Relaxed surfaces of MnIr2 (Cmcm)

Miller indices refer to the conventional cell with roughly a = 2.7 Å, b = 13.9 Å, c = 4.3 Å. A slab's termination, or an adsorbate's site, needn't be the most stable one. Unless it was free, the lattice is the bulk crystal's, which may come from another functional.

A (010) slab (16 Ir and 8 Mn atoms), relaxed in r2SCAN with the first 8 atoms held:
24
Lattice="4.3617 0 0 0 5.4788 0 0 0 26.5678" pbc="T T F"
Ir 1.09 2.646 11.796
Ir 1.09 5.385 11.796
Ir 3.271 1.263 12.471
Ir 3.271 4.002 12.471
Mn 1.09 1.245 14.096
Mn 1.09 3.985 14.096
Ir 3.271 2.624 14.839
Ir 3.271 5.363 14.839
Mn 1.09 2.689 7.184
Mn 1.09 5.429 7.184
Ir 3.271 1.317 7.879
Ir 3.271 4.056 7.879
Ir 1.09 1.295 9.451
Ir 1.09 4.034 9.451
Mn 3.271 2.683 10.138
Mn 3.271 5.422 10.138
Ir 1.09 2.623 16.39
Ir 1.09 5.362 16.39
Mn 3.271 1.252 17.094
Mn 3.271 3.992 17.094
Ir 1.09 1.254 18.737
Ir 1.09 3.994 18.737
Ir 3.271 2.622 19.265
Ir 3.271 5.361 19.265

A (001) slab (24 Ir and 12 Mn atoms), relaxed in r2SCAN:
36
Lattice="5.4788 0 0 -1.4098 6.9364 0 0 0 25.2242" pbc="T T F"
Mn -0.001 1.497 7.11
Mn 2.738 1.497 7.11
Ir 1.344 3.854 7.202
Ir 4.084 3.854 7.202
Ir -0.03 6.084 7.258
Ir 2.709 6.084 7.258
Ir 1.372 0.766 9.342
Ir 4.111 0.766 9.342
Ir -0.014 3.077 9.32
Ir 2.725 3.077 9.32
Mn 1.332 5.42 9.381
Mn 4.072 5.42 9.381
Mn 0.005 1.501 11.531
Mn 2.744 1.501 11.531
Ir 1.342 3.795 11.512
Ir 4.081 3.795 11.512
Ir -0.033 6.165 11.529
Ir 2.707 6.165 11.529
Ir 1.362 0.771 13.695
Ir 4.102 0.771 13.695
Ir -0.012 3.142 13.712
Ir 2.727 3.142 13.712
Mn 1.325 5.435 13.693
Mn 4.064 5.435 13.693
Mn -0.003 1.516 15.843
Mn 2.737 1.516 15.843
Ir 1.343 3.859 15.904
Ir 4.083 3.859 15.904
Ir -0.042 6.17 15.882
Ir 2.697 6.17 15.882
Ir 1.36 0.852 17.966
Ir 4.099 0.852 17.966
Ir -0.015 3.083 18.022
Ir 2.725 3.083 18.022
Mn 1.331 5.44 18.114
Mn 4.07 5.44 18.114

A (130) slab (24 Ir and 12 Mn atoms, net moment 0.7 μB), relaxed in r2SCAN:
36
Lattice="4.3617 0 0 0 8.0418 0 0 0 26.9809" pbc="T T F"
Mn 1.09 2.682 7.104
Ir 1.09 0.004 7.322
Ir 1.09 5.352 7.329
Ir 3.271 1.301 7.903
Ir 3.271 4.048 7.929
Mn 3.271 6.7 7.973
Mn 1.09 1.325 9.546
Ir 1.09 3.947 9.572
Ir 1.09 6.701 9.586
Ir 3.271 2.673 10.347
Mn 3.271 5.335 10.338
Ir 3.271 8.005 10.343
Ir 1.09 2.575 11.898
Ir 1.09 5.317 11.918
Mn 1.09 7.96 11.907
Ir 3.271 1.322 12.719
Mn 3.271 3.979 12.723
Ir 3.271 6.629 12.687
Ir 1.09 1.176 14.262
Ir 1.09 3.91 14.294
Mn 1.09 6.56 14.258
Mn 3.271 2.579 15.074
Ir 3.271 5.222 15.063
Ir 3.271 7.964 15.083
Ir 1.09 2.535 16.638
Mn 1.09 5.204 16.643
Ir 1.09 7.867 16.634
Mn 3.271 1.172 17.435
Ir 3.271 3.839 17.395
Ir 3.271 6.593 17.409
Mn 1.09 3.839 19.008
Ir 1.09 1.197 19.077
Ir 1.09 6.492 19.051
Ir 3.271 2.493 19.659
Ir 3.271 5.187 19.652
Mn 3.271 7.857 19.876

A (131) slab (40 Ir and 20 Mn atoms), relaxed in r2SCAN:
60
Lattice="8.3142 0 0 -3.6473 9.6338 0 0 0 22.9499" pbc="T T F"
Mn 4.26 3.273 7.034
Mn 2.437 8.09 7.034
Ir 8.112 0.333 7.259
Ir 1.992 1.73 7.283
Mn -0.553 2.938 7.29
Ir 6.288 5.15 7.259
Ir 0.168 6.547 7.283
Mn -2.377 7.755 7.29
Ir 5.71 1.099 7.523
Ir 1.787 4.349 7.53
Ir 3.886 5.916 7.523
Ir -0.037 9.166 7.53
Ir 1.556 0.004 9.224
Ir 5.853 3.226 9.175
Ir -0.268 4.821 9.224
Ir 4.029 8.043 9.175
Mn 3.734 1.646 9.26
Mn 1.91 6.463 9.26
Mn 7.39 1.088 9.592
Ir 1.234 2.661 9.565
Ir 3.428 4.285 9.595
Mn 5.566 5.905 9.592
Ir -0.59 7.478 9.565
Ir 1.604 9.102 9.595
Ir 5.398 1.494 11.313
Ir -0.71 3.115 11.315
Mn 1.427 4.736 11.307
Ir 3.574 6.311 11.313
Ir -2.534 7.932 11.315
Mn -0.397 9.553 11.307
Ir 0.767 0.933 11.635
Ir 2.973 2.554 11.637
Mn 5.12 4.129 11.643
Ir -1.057 5.75 11.635
Ir 1.149 7.371 11.637
Mn 3.296 8.946 11.643
Ir 7.136 1.387 13.385
Mn 0.981 2.96 13.358
Ir 3.119 4.58 13.355
Ir 5.313 6.204 13.385
Mn -0.843 7.777 13.358
Ir 1.295 9.397 13.355
Mn 4.637 2.402 13.69
Ir -1.499 4.044 13.726
Mn 2.813 7.219 13.69
Ir -3.323 8.861 13.726
Ir 2.518 0.822 13.775
Ir 0.694 5.639 13.775
Ir 2.661 2.949 15.427
Ir 4.76 4.516 15.42
Ir 0.837 7.766 15.427
Ir 2.937 9.333 15.42
Mn 0.609 1.11 15.66
Ir 6.379 2.318 15.667
Ir 0.259 3.716 15.691
Mn -1.214 5.927 15.66
Ir 4.555 7.135 15.667
Ir -1.565 8.533 15.691
Mn 4.11 0.775 15.916
Mn 2.286 5.592 15.916
